Relaxed structures from a DFT study of interstitial H in amorphous In-Ga-Zn oxide (In:Ga:Zn = 5:1:3)

They can include metastable forms and reference structures, such as a clean host or a free molecule. Learned potentials proposed many of the starting structures, and made any amorphous part.

A periodic cell (Ga8HIn40O96Zn24, charge +1), relaxed in HSE06:
169
Lattice="13.0195 0 0 0 13.0195 0 0 0 13.0195" pbc="T T T"
O 5.464 0.504 0.146
O 10.79 10.473 0.108
In 1.102 1.121 0.176
In 12.878 6.375 0.214
O 0.522 8.476 0.362
O 9.492 2.304 0.506
O 12.083 0.544 0.592
In 8.984 7.248 0.57
O 11.082 7.221 0.635
In 11.522 2.796 0.716
In 7.859 3.692 0.727
O 3.877 5.195 0.814
O 7.015 7.879 0.754
In 3.733 12.601 0.792
O 2.712 10.833 0.948
In 2.008 4.182 0.995
Ga 6.378 9.552 0.982
O 5.849 3.142 1.129
In 5.131 6.896 1.149
O 0.492 2.758 1.353
In 11.796 9.128 1.42
Zn 9.028 0.631 1.474
Zn 9.353 10.801 1.536
H 1.791 8.547 1.747
O 4.774 8.966 1.735
O 7.342 10.96 1.676
O 2.099 0.394 1.941
Zn 5.726 1.29 2.007
O 0.579 5.696 2.075
O 9.641 8.962 2.074
Zn 12.008 12.764 2.372
O 10.984 3.7 2.52
O 12.736 10.913 2.545
Zn 1.605 11.39 2.456
In 4.662 4.102 2.641
O 2.19 8.24 2.582
O 10.07 12.371 2.57
O 7.521 0.708 2.713
O 2.744 3.337 2.744
O 8.871 6.25 2.701
O 7.926 3.883 2.772
O 4.774 12.655 2.816
O 5.572 5.923 2.855
Ga 1.65 1.898 3.32
Ga 9.602 4.508 3.417
Zn 0.764 7.311 3.41
O 12.063 8.356 3.43
In 12.533 4.646 3.522
In 6.542 11.774 3.503
O 0.087 0.797 3.603
O 5.435 2.396 3.623
In 3.768 9.222 3.583
Zn 7.239 5.802 3.662
In 10.076 7.658 3.665
In 7.515 2.26 4.101
O 2.557 10.902 4.11
O 10.86 5.685 4.329
O 0.692 3.258 4.429
O 5.496 10.215 4.373
Zn 9.641 12.193 4.441
Zn 3.474 12.579 4.378
In 12.459 10.224 4.526
O 2.81 1.338 4.833
O 9.134 3.371 4.92
O 0.781 6.152 4.94
O 4.07 4.476 4.971
O 4.257 7.715 5.027
O 7.803 12.331 5.098
In 2.079 4.567 5.197
O 10.533 10.644 5.28
Ga 12.774 0.618 5.356
In 4.608 2.475 5.513
O 9.195 7.892 5.51
O 10.876 0.569 5.584
O 6.909 5.598 5.565
O 0.833 9.155 5.567
Zn 4.948 6.027 5.843
O 0.107 11.878 5.833
O 6.664 2.421 5.984
Zn 10.301 2.353 6.087
In 5.284 9.098 6.153
Zn 10.777 5.735 6.26
Zn 0.531 7.482 6.424
In 1.838 10.676 6.536
O 11.44 3.909 6.639
O 3.258 12.289 6.609
In 7.748 4.003 6.741
Zn 7.957 6.93 6.71
O 0.435 1.624 6.755
In 10.269 8.838 6.944
Ga 7.378 12.088 6.88
In 10.997 11.962 7.009
O 1.474 4.365 7.175
O 11.68 7.205 7.2
O 6.301 10.629 7.206
In 2.359 0.998 7.259
O 3.573 9.661 7.294
O 3.854 2.376 7.413
Ga 13.009 3.339 7.354
O 9.148 5.425 7.383
O 6.371 7.799 7.38
O 9.178 2.539 7.674
O 11.605 10.08 7.709
O 6.34 0.277 7.793
O 4.475 5.484 7.812
Zn 4.54 11.402 7.846
O 8.996 11.879 7.792
O 1.318 7.571 8.225
Zn 7.616 1.654 8.365
O 8.887 8.397 8.466
Zn 7.102 9.353 8.569
O 12.038 12.676 8.62
O 6.777 3.516 8.695
In 10.3 4.07 8.695
In 2.127 5.611 8.721
O 1.477 10.647 8.738
In 4.673 3.607 8.927
O 12.204 3.098 9.02
In 5.393 6.9 9.111
In 12.298 7.187 9.25
In 2.849 8.848 9.159
O 1.756 0.705 9.29
In 12.414 10.768 9.437
O 5.069 8.917 9.551
Zn 5.681 0.294 9.654
Ga 8.72 11.813 9.674
In 12.527 1.215 9.796
O 0.29 5.525 9.753
O 7.298 6.358 9.847
O 4.388 11.815 9.767
O 2.809 3.99 9.941
O 10.434 6.09 9.876
O 3.36 6.84 9.91
Ga 8.926 7.245 9.918
O 7.887 0.465 10.023
O 7.39 10.631 10.01
O 4.711 1.836 10.303
O 10.285 11.174 10.443
In 2.259 11.845 10.365
O 9.339 3.598 10.485
O 12.184 8.866 10.502
In 7.34 4.428 10.594
Zn 5.582 10.414 10.644
In 2.602 2.028 10.726
O 5.242 4.573 11.043
O 10.897 1.008 11.092
Zn 0.228 4.154 11.062
O 2.458 9.77 11.109
O 0.108 11.508 11.302
O 0.553 2.205 11.372
Zn 10.362 9.449 11.4
In 8.955 1.594 11.461
Zn 10.195 5.036 11.615
O 9.134 8.052 11.557
In 3.49 5.646 11.676
Zn 0.574 9.587 11.827
O 7.236 2.755 11.903
O 2.551 0.083 12.024
In 11.179 12.269 12.129
In 5.13 2.625 12.264
O 1.455 5.342 12.324
O 4.199 7.506 12.444
O 11.815 4.494 12.471
O 5.556 10.562 12.609
O 3.044 2.678 12.714
O 8.533 5.334 12.665
O 8.718 12.75 12.757
In 3.579 9.378 12.851
Zn 6.889 12.202 12.947

A periodic cell (Ga8HIn40O96Zn24, charge +1), relaxed in r2SCAN:
169
Lattice="13.0195 0 0 0 13.0195 0 0 0 13.0195" pbc="T T T"
In 12.862 6.297 0.023
O 10.835 10.446 0.091
O 5.533 0.437 0.169
In 1.188 0.982 0.176
O 0.536 8.422 0.168
O 9.519 2.303 0.503
In 2.688 8.817 0.464
O 12.113 0.519 0.576
In 8.983 7.267 0.583
O 6.966 7.911 0.601
In 11.592 2.75 0.711
In 7.876 3.696 0.718
O 4.013 5.06 0.683
O 11.148 7.157 0.682
In 3.874 12.256 0.66
In 2.133 4.038 0.88
Ga 6.261 9.574 0.903
O 2.509 10.775 0.966
In 5.143 6.873 1.052
O 5.909 3.036 1.157
Zn 9.036 0.621 1.446
O 0.585 2.674 1.352
In 11.854 9.088 1.408
Zn 9.359 10.758 1.504
O 4.729 8.938 1.717
O 7.375 10.875 1.67
O 0.769 5.689 1.925
O 2.194 0.346 1.953
Zn 5.711 1.152 2.046
O 9.661 8.92 2.029
H 1.416 6.403 2.159
Zn 12.014 12.727 2.341
O 11.098 3.885 2.427
O 2.297 8.015 2.507
O 12.745 10.89 2.546
Zn 1.617 11.45 2.537
O 10.083 12.343 2.522
In 4.74 4.055 2.64
O 7.561 0.639 2.703
O 2.785 3.363 2.745
O 8.86 6.263 2.683
O 7.959 3.87 2.773
O 5.601 5.918 2.791
O 4.79 12.494 2.779
Ga 1.639 1.898 3.239
Ga 9.644 4.516 3.379
In 12.597 4.844 3.545
O 12.047 8.391 3.455
In 6.563 11.634 3.5
O 0.078 0.789 3.556
O 5.458 2.293 3.62
In 3.813 9.069 3.602
Zn 7.242 5.795 3.659
In 10.045 7.683 3.686
Zn 0.951 7.893 3.812
In 7.562 2.205 4.081
O 2.588 10.807 4.157
O 0.684 3.303 4.35
O 10.844 5.729 4.345
Zn 3.487 12.54 4.328
O 5.545 10.065 4.401
Zn 9.575 12.24 4.369
In 12.349 10.287 4.546
O 2.793 1.297 4.798
O 0.827 6.197 4.832
O 9.2 3.357 4.887
O 4.151 4.412 4.945
In 2.145 4.555 5.104
O 4.224 7.613 5.114
O 7.768 12.319 5.101
O 10.416 10.684 5.242
Ga 12.78 0.604 5.315
O 10.87 0.57 5.519
In 4.636 2.39 5.513
O 9.125 7.897 5.527
O 0.802 9.072 5.458
O 6.918 5.57 5.55
O 0.144 11.861 5.78
Zn 4.957 5.959 5.898
O 6.716 2.365 5.977
Zn 10.344 2.349 6.075
In 5.298 9.006 6.216
Zn 10.744 5.732 6.264
Zn 0.471 7.418 6.441
In 1.886 10.622 6.449
O 3.318 12.248 6.558
O 0.436 1.616 6.709
O 11.453 3.918 6.659
In 7.787 3.974 6.712
Zn 7.928 6.893 6.739
Ga 7.332 12.041 6.878
In 10.201 8.859 6.964
In 10.887 11.999 6.975
O 1.477 4.393 7.086
In 2.358 0.934 7.206
O 11.638 7.21 7.177
Ga 0.027 3.329 7.326
O 3.572 9.611 7.322
O 6.294 10.569 7.255
O 3.85 2.332 7.407
O 9.155 5.421 7.391
O 6.376 7.723 7.466
O 11.636 10.106 7.559
O 9.219 2.5 7.667
O 6.309 0.252 7.782
O 4.408 5.463 7.783
O 8.939 11.843 7.811
Zn 4.54 11.37 7.852
O 1.279 7.568 8.185
Zn 7.608 1.625 8.309
O 11.991 12.71 8.538
O 6.804 3.486 8.642
O 8.906 8.507 8.56
In 10.351 4.05 8.691
In 2.16 5.599 8.651
Zn 7.022 9.318 8.71
O 1.454 10.646 8.653
In 4.689 3.596 8.889
O 12.297 3.091 9.033
In 5.398 6.783 9.226
In 12.317 7.175 9.226
In 2.836 8.835 9.206
O 1.761 0.652 9.251
In 12.4 10.796 9.325
O 5.126 8.854 9.613
Zn 5.711 0.227 9.668
Ga 8.653 11.79 9.695
In 12.577 1.163 9.792
O 0.337 5.529 9.76
O 7.427 6.361 9.786
O 4.381 11.781 9.761
O 2.801 3.948 9.924
O 10.492 6.073 9.881
O 3.298 6.856 9.881
Ga 9.004 7.262 9.927
O 7.861 0.478 10.018
O 7.287 10.676 10.116
O 4.779 1.835 10.302
O 12.119 8.901 10.41
O 10.26 11.188 10.408
In 2.265 11.762 10.357
O 9.364 3.592 10.474
In 7.365 4.442 10.527
In 2.648 1.959 10.676
O 5.28 4.926 10.671
Zn 5.426 10.334 10.782
Zn 0.254 4.049 10.949
O 10.923 1.045 11.078
O 2.386 9.721 11.121
O 0.068 11.576 11.21
In 8.973 1.623 11.424
O 0.612 2.129 11.387
Zn 10.346 9.484 11.365
Zn 10.202 5.019 11.621
In 3.47 5.62 11.604
O 9.205 8.037 11.586
Zn 0.501 9.624 11.657
O 7.215 2.804 11.862
O 2.651 13.014 12.002
In 11.147 12.28 12.109
In 5.184 2.383 12.334
O 1.471 5.231 12.274
O 11.848 4.424 12.399
O 3.904 7.491 12.528
O 3.114 2.572 12.669
O 8.561 5.346 12.666
O 5.565 10.781 12.663
O 8.798 12.747 12.713
Zn 6.997 12.148 12.845

A periodic cell (Ga8HIn40O96Zn24, charge +1), relaxed in HSE06:
169
Lattice="13.0195 0 0 0 13.0195 0 0 0 13.0195" pbc="T T T"
In 12.871 6.292 0.053
O 10.836 10.447 0.098
O 5.501 0.427 0.184
In 1.156 0.977 0.162
O 0.542 8.426 0.177
O 9.525 2.315 0.495
In 2.68 8.795 0.513
O 12.102 0.515 0.569
In 8.996 7.267 0.589
O 6.977 7.903 0.618
In 11.582 2.772 0.713
In 7.878 3.698 0.699
O 4.012 5.069 0.669
O 11.164 7.17 0.678
In 3.834 12.287 0.677
In 2.142 4.01 0.843
Ga 6.267 9.564 0.915
O 2.548 10.753 0.977
O 5.923 3.034 1.128
In 5.154 6.875 1.052
O 0.569 2.685 1.279
In 11.853 9.091 1.406
Zn 9.036 0.628 1.452
Zn 9.366 10.757 1.528
O 4.749 8.914 1.743
O 7.374 10.86 1.702
O 2.176 0.323 1.925
O 0.782 5.688 1.941
O 9.673 8.913 2.034
Zn 5.719 1.15 2.057
H 1.427 6.396 2.175
Zn 12.027 12.745 2.347
O 11.121 3.889 2.439
O 2.297 8.019 2.535
Zn 1.625 11.421 2.535
O 10.089 12.354 2.528
O 2.833 3.259 2.635
In 4.73 4.051 2.59
O 12.746 10.899 2.554
O 7.57 0.665 2.722
O 7.984 3.891 2.744
O 8.88 6.275 2.709
O 5.599 5.894 2.769
O 4.8 12.498 2.801
Ga 1.693 1.88 3.259
Ga 9.664 4.533 3.372
O 12.048 8.413 3.449
In 12.62 4.84 3.549
In 6.551 11.616 3.512
O 0.099 0.819 3.569
O 5.463 2.337 3.6
Zn 7.239 5.788 3.638
In 3.823 9.062 3.612
In 10.064 7.688 3.693
Zn 0.942 7.9 3.835
In 7.553 2.257 4.051
O 2.593 10.788 4.16
O 0.766 3.344 4.316
O 10.876 5.733 4.341
O 5.531 10.064 4.422
Zn 9.574 12.242 4.374
Zn 3.503 12.509 4.356
In 12.349 10.302 4.545
O 2.831 1.284 4.787
O 9.197 3.371 4.865
O 4.104 4.424 4.924
O 0.816 6.213 4.863
O 4.227 7.619 5.12
O 7.763 12.268 5.097
In 2.127 4.606 5.188
O 10.439 10.708 5.247
Ga 12.79 0.601 5.323
O 10.887 0.578 5.54
In 4.629 2.421 5.481
O 6.919 5.565 5.539
O 9.17 7.901 5.538
O 0.781 9.091 5.477
O 0.157 11.863 5.772
O 6.704 2.393 5.938
Zn 4.957 5.953 5.886
Zn 10.333 2.362 6.06
In 5.282 9.004 6.229
Zn 10.751 5.73 6.263
Zn 0.463 7.446 6.474
In 1.871 10.628 6.464
O 3.297 12.245 6.571
O 0.472 1.633 6.692
O 11.456 3.913 6.659
In 7.777 3.973 6.702
Zn 7.927 6.894 6.709
Ga 7.328 12.027 6.875
In 10.209 8.837 7.005
In 10.877 12.002 6.982
O 1.445 4.41 7.13
In 2.376 0.941 7.217
O 11.637 7.204 7.211
Ga 0.014 3.318 7.347
O 3.553 9.603 7.327
O 6.278 10.567 7.253
O 3.848 2.35 7.374
O 9.148 5.409 7.376
O 6.374 7.718 7.452
O 9.203 2.516 7.649
O 11.602 10.12 7.581
O 6.325 0.255 7.77
O 4.404 5.465 7.781
O 8.935 11.856 7.809
Zn 4.523 11.35 7.857
O 1.276 7.561 8.217
Zn 7.614 1.624 8.315
O 11.992 12.712 8.537
O 6.781 3.485 8.621
O 8.899 8.489 8.571
O 1.441 10.658 8.645
In 10.329 4.045 8.681
In 2.142 5.599 8.693
Zn 7.017 9.314 8.704
In 4.67 3.6 8.874
O 12.258 3.074 9.029
O 1.772 0.653 9.247
In 5.396 6.774 9.212
In 12.309 7.161 9.249
In 2.836 8.826 9.207
In 12.404 10.801 9.322
Zn 5.697 0.226 9.639
O 5.126 8.835 9.608
Ga 8.65 11.798 9.693
In 12.559 1.161 9.794
O 0.322 5.522 9.778
O 7.417 6.347 9.799
O 4.373 11.776 9.761
O 2.798 3.936 9.906
O 10.479 6.066 9.871
O 3.303 6.851 9.888
Ga 8.991 7.249 9.939
O 7.876 0.488 10.015
O 7.279 10.689 10.091
O 4.776 1.833 10.29
In 2.261 11.763 10.349
O 12.122 8.898 10.398
O 10.247 11.192 10.418
O 9.347 3.591 10.46
In 7.343 4.419 10.49
In 2.647 1.958 10.667
O 5.269 4.93 10.65
Zn 5.431 10.324 10.779
Zn 0.249 4.05 10.975
O 10.913 1.025 11.076
O 2.382 9.73 11.084
O 0.055 11.565 11.203
In 8.974 1.618 11.428
O 0.612 2.121 11.361
Zn 10.352 9.482 11.365
Zn 10.191 5.014 11.61
In 3.483 5.636 11.614
O 9.213 8.028 11.591
Zn 0.513 9.608 11.645
O 7.216 2.81 11.847
O 2.617 13.008 12.005
In 11.149 12.271 12.107
In 5.194 2.359 12.322
O 1.479 5.247 12.284
O 11.842 4.442 12.408
O 3.139 2.583 12.622
O 3.892 7.498 12.556
O 8.585 5.35 12.698
O 5.595 10.755 12.665
O 8.773 12.766 12.723
Zn 6.981 12.143 12.87

A periodic cell (Ga8HIn40O96Zn24, charge +1), relaxed in r2SCAN:
169
Lattice="13.0195 0 0 0 13.0195 0 0 0 13.0195" pbc="T T T"
O 10.788 10.518 0.06
In 1.048 0.965 0.153
In 12.755 6.313 0.199
O 0.528 8.406 0.179
Zn 6.881 12.474 0.175
O 5.348 0.77 0.401
O 11.04 7.365 0.413
O 6.924 8.045 0.438
O 9.461 2.437 0.544
In 8.939 7.435 0.453
In 2.696 8.636 0.503
O 12.023 0.553 0.595
In 3.814 12.245 0.571
In 7.856 3.989 0.747
In 11.548 2.806 0.767
O 2.531 10.683 0.799
O 5.708 4.525 0.894
Ga 6.161 9.673 0.865
In 5.381 6.747 0.999
O 0.575 2.686 1.239
In 1.945 4.255 1.3
In 11.823 9.171 1.355
Zn 9.079 0.732 1.523
Zn 9.312 10.837 1.475
O 4.7 8.856 1.646
O 7.303 10.927 1.655
O 2.103 0.182 1.838
O 9.584 8.98 1.983
O 0.243 5.626 2.097
O 3.23 2.637 2.2
Zn 4.69 1.283 2.268
Zn 1.638 11.263 2.417
Zn 12.031 12.751 2.381
O 8.811 6.25 2.509
O 2.108 8.381 2.527
O 12.722 10.899 2.491
O 10.095 12.365 2.539
O 7.538 0.563 2.683
O 11.018 3.53 2.655
O 2.986 5.389 2.703
O 7.87 3.879 2.788
In 4.702 4.247 2.831
O 4.665 12.437 2.801
O 5.654 6.294 3.052
Ga 1.83 1.741 3.203
Zn 0.775 7.254 3.188
O 12.018 8.338 3.336
Ga 9.597 4.423 3.395
O 5.538 2.457 3.517
In 6.533 11.753 3.475
O 0.15 0.82 3.553
In 10.018 7.654 3.577
In 3.71 9.135 3.561
Zn 7.385 5.838 3.749
In 12.49 4.529 3.794
H 5.11 6.835 3.763
In 7.553 2.104 4.017
O 1.177 3.359 4.018
O 2.469 10.8 4.161
O 10.711 5.706 4.265
O 5.409 10.181 4.378
Zn 9.61 12.135 4.383
In 12.473 10.166 4.465
Zn 3.502 12.367 4.478
O 2.986 1.21 4.737
In 2.319 4.919 4.818
O 0.676 6.186 4.832
O 9.127 3.278 4.886
O 4.408 7.515 4.9
O 4.298 4.422 5.043
O 7.796 12.244 5.107
O 10.514 10.588 5.233
Ga 12.818 0.541 5.293
O 9.1 7.859 5.439
O 10.909 0.523 5.499
In 4.666 2.384 5.5
O 7.024 5.557 5.601
O 0.782 9.092 5.58
O 0.105 11.816 5.801
O 6.72 2.289 5.928
O 11.757 3.841 5.92
Zn 10.415 2.333 5.995
Zn 5.113 5.959 6.095
In 5.298 9.009 6.13
Zn 10.816 5.662 6.193
Zn 0.463 7.409 6.362
In 1.826 10.584 6.531
O 0.568 1.614 6.59
O 3.293 12.184 6.611
In 7.837 3.892 6.666
Zn 7.998 6.917 6.841
In 10.251 8.842 6.816
O 1.577 4.466 6.881
Ga 7.36 12.024 6.891
Ga 0.129 3.377 7.029
In 10.963 11.959 6.964
O 11.634 7.155 7.156
O 6.291 10.548 7.222
In 2.409 0.913 7.264
O 9.271 5.318 7.345
O 3.585 9.536 7.309
O 3.945 2.25 7.426
O 6.247 7.63 7.378
O 9.32 2.494 7.627
O 11.545 10.076 7.698
O 6.378 0.249 7.821
O 4.408 5.454 7.843
O 8.983 11.902 7.806
Zn 4.541 11.295 7.881
O 1.269 7.551 8.164
Zn 7.725 1.596 8.34
O 8.807 8.359 8.319
O 12.056 12.736 8.535
O 12.191 3.121 8.637
O 6.865 3.453 8.636
In 2.14 5.591 8.553
In 10.303 4.066 8.75
Zn 6.994 9.295 8.668
O 1.469 10.648 8.707
In 4.736 3.568 8.865
In 12.345 7.171 9.216
In 2.826 8.811 9.219
O 1.775 0.698 9.281
In 5.364 6.787 9.285
In 12.41 10.831 9.378
Zn 5.68 0.316 9.648
In 12.553 1.311 9.687
O 7.425 6.336 9.681
O 5.165 8.865 9.682
Ga 8.672 11.839 9.689
O 2.778 3.942 9.771
O 0.34 5.481 9.77
Ga 8.977 7.292 9.841
O 4.377 11.826 9.764
O 10.475 6.108 9.863
O 3.258 6.829 9.923
O 7.316 10.682 10.019
O 7.908 0.532 10.061
O 4.801 1.894 10.388
O 12.164 8.907 10.424
O 10.281 11.239 10.411
In 2.267 11.803 10.386
O 9.323 3.603 10.522
In 7.352 4.461 10.54
In 2.663 2.047 10.71
O 5.278 4.909 10.657
Zn 5.509 10.442 10.772
O 10.934 1.117 11.048
Zn 0.277 4.166 11.145
O 2.45 9.71 11.122
O 0.607 2.221 11.321
O 0.125 11.583 11.271
O 9.092 8.183 11.427
Zn 10.408 9.495 11.353
In 8.961 1.661 11.527
In 3.299 5.361 11.49
Zn 10.189 5.112 11.606
Zn 0.57 9.604 11.681
O 2.647 0.197 11.992
O 7.186 2.895 12.051
In 11.153 12.335 12.076
In 5.174 2.668 12.423
O 3.255 3.36 12.462
O 11.756 4.465 12.451
O 1.389 5.265 12.482
O 8.52 5.506 12.538
O 5.518 11 12.677
O 8.727 12.856 12.798
O 3.729 6.922 12.853

A periodic cell (Ga8HIn40O96Zn24, charge +1), relaxed in HSE06:
169
Lattice="13.0195 0 0 0 13.0195 0 0 0 13.0195" pbc="T T T"
O 10.803 10.522 0.066
In 1.051 0.977 0.151
In 12.757 6.311 0.216
O 0.547 8.403 0.19
Zn 6.855 12.46 0.182
O 5.315 0.767 0.397
O 11.06 7.378 0.416
O 9.462 2.438 0.537
In 8.96 7.441 0.455
O 6.943 8.047 0.457
O 12.038 0.547 0.582
In 2.7 8.599 0.565
In 3.793 12.238 0.555
In 7.842 3.99 0.729
In 11.535 2.817 0.77
O 2.563 10.648 0.805
O 5.708 4.546 0.891
Ga 6.162 9.669 0.882
In 5.406 6.747 0.983
O 0.555 2.696 1.205
In 1.917 4.253 1.313
In 11.829 9.172 1.357
Zn 9.066 0.723 1.527
Zn 9.317 10.831 1.483
O 4.717 8.837 1.665
O 7.298 10.922 1.675
O 2.107 0.169 1.813
O 9.594 8.97 1.985
O 0.236 5.632 2.106
O 3.199 2.634 2.186
Zn 4.667 1.28 2.273
Zn 1.65 11.246 2.413
Zn 12.041 12.742 2.368
O 12.732 10.89 2.499
O 10.101 12.363 2.541
O 11.018 3.561 2.643
O 8.827 6.258 2.556
O 2.132 8.364 2.567
O 7.552 0.573 2.726
O 2.958 5.366 2.71
O 7.881 3.899 2.759
In 4.673 4.254 2.803
O 4.679 12.439 2.811
O 5.636 6.287 3.039
Ga 1.833 1.737 3.215
Zn 0.768 7.257 3.209
O 12.016 8.354 3.334
Ga 9.601 4.46 3.379
O 5.523 2.491 3.486
In 6.534 11.754 3.486
O 0.169 0.806 3.558
In 10.03 7.665 3.589
In 3.733 9.136 3.576
Zn 7.362 5.838 3.747
H 5.111 6.827 3.74
In 12.484 4.538 3.797
In 7.534 2.157 3.986
O 1.157 3.359 4.009
O 2.483 10.789 4.16
O 10.732 5.719 4.27
O 5.412 10.185 4.396
Zn 9.613 12.13 4.388
In 12.468 10.177 4.471
Zn 3.507 12.361 4.479
O 3.012 1.217 4.715
In 2.3 4.897 4.825
O 0.686 6.181 4.846
O 9.116 3.305 4.863
O 4.428 7.535 4.909
O 4.275 4.429 5.032
O 7.798 12.189 5.112
O 10.532 10.599 5.246
Ga 12.823 0.54 5.297
O 10.922 0.531 5.515
In 4.662 2.405 5.481
O 9.138 7.867 5.454
O 7.022 5.558 5.608
O 0.756 9.112 5.602
O 0.108 11.82 5.799
O 6.705 2.32 5.887
O 11.762 3.842 5.918
Zn 10.403 2.35 5.969
Zn 5.105 5.963 6.087
In 5.296 9.014 6.143
Zn 10.816 5.67 6.198
Zn 0.472 7.417 6.374
In 1.817 10.594 6.532
O 0.59 1.619 6.58
O 3.273 12.193 6.614
In 7.834 3.893 6.654
Zn 7.998 6.923 6.832
In 10.261 8.834 6.847
O 1.564 4.466 6.896
Ga 7.364 12.012 6.894
Ga 0.122 3.372 7.031
In 10.958 11.969 6.973
O 11.642 7.158 7.18
O 6.282 10.551 7.231
In 2.417 0.922 7.274
O 9.27 5.305 7.345
O 3.574 9.537 7.311
O 3.945 2.259 7.404
O 6.249 7.639 7.382
O 9.309 2.508 7.607
O 11.508 10.099 7.721
O 6.399 0.259 7.806
O 4.412 5.458 7.845
O 8.983 11.913 7.811
Zn 4.523 11.285 7.875
O 1.28 7.537 8.178
Zn 7.741 1.595 8.347
O 8.81 8.341 8.33
O 12.052 12.739 8.546
O 12.165 3.111 8.627
O 6.85 3.45 8.617
In 2.136 5.584 8.566
In 10.284 4.056 8.746
Zn 6.992 9.292 8.673
O 1.457 10.665 8.684
In 4.723 3.573 8.85
In 12.351 7.156 9.225
In 2.831 8.799 9.21
O 1.785 0.703 9.277
In 5.365 6.78 9.281
In 12.421 10.829 9.371
Zn 5.661 0.317 9.611
In 12.534 1.316 9.689
O 7.419 6.328 9.711
O 5.166 8.847 9.684
Ga 8.675 11.843 9.694
O 2.783 3.939 9.77
O 0.345 5.478 9.778
Ga 8.977 7.274 9.849
O 4.373 11.825 9.756
O 10.473 6.091 9.857
O 3.263 6.818 9.925
O 7.314 10.692 10.014
O 7.93 0.541 10.06
O 4.789 1.892 10.37
O 12.181 8.897 10.409
O 10.277 11.243 10.426
In 2.262 11.806 10.361
O 9.303 3.595 10.515
In 7.334 4.435 10.506
O 5.275 4.904 10.639
In 2.657 2.049 10.703
Zn 5.505 10.438 10.767
O 10.931 1.102 11.056
O 2.451 9.735 11.065
Zn 0.285 4.171 11.167
O 0.608 2.217 11.301
O 0.123 11.565 11.256
O 9.117 8.17 11.429
Zn 10.425 9.494 11.35
In 8.964 1.648 11.539
In 3.308 5.36 11.496
Zn 10.182 5.1 11.601
Zn 0.598 9.58 11.668
O 2.626 0.189 11.981
O 7.174 2.903 12.045
In 11.19 12.322 12.065
In 5.169 2.642 12.394
O 3.272 3.356 12.44
O 11.756 4.472 12.459
O 1.399 5.27 12.502
O 8.55 5.513 12.58
O 5.515 10.985 12.688
O 8.685 12.874 12.808
O 3.739 6.919 12.866
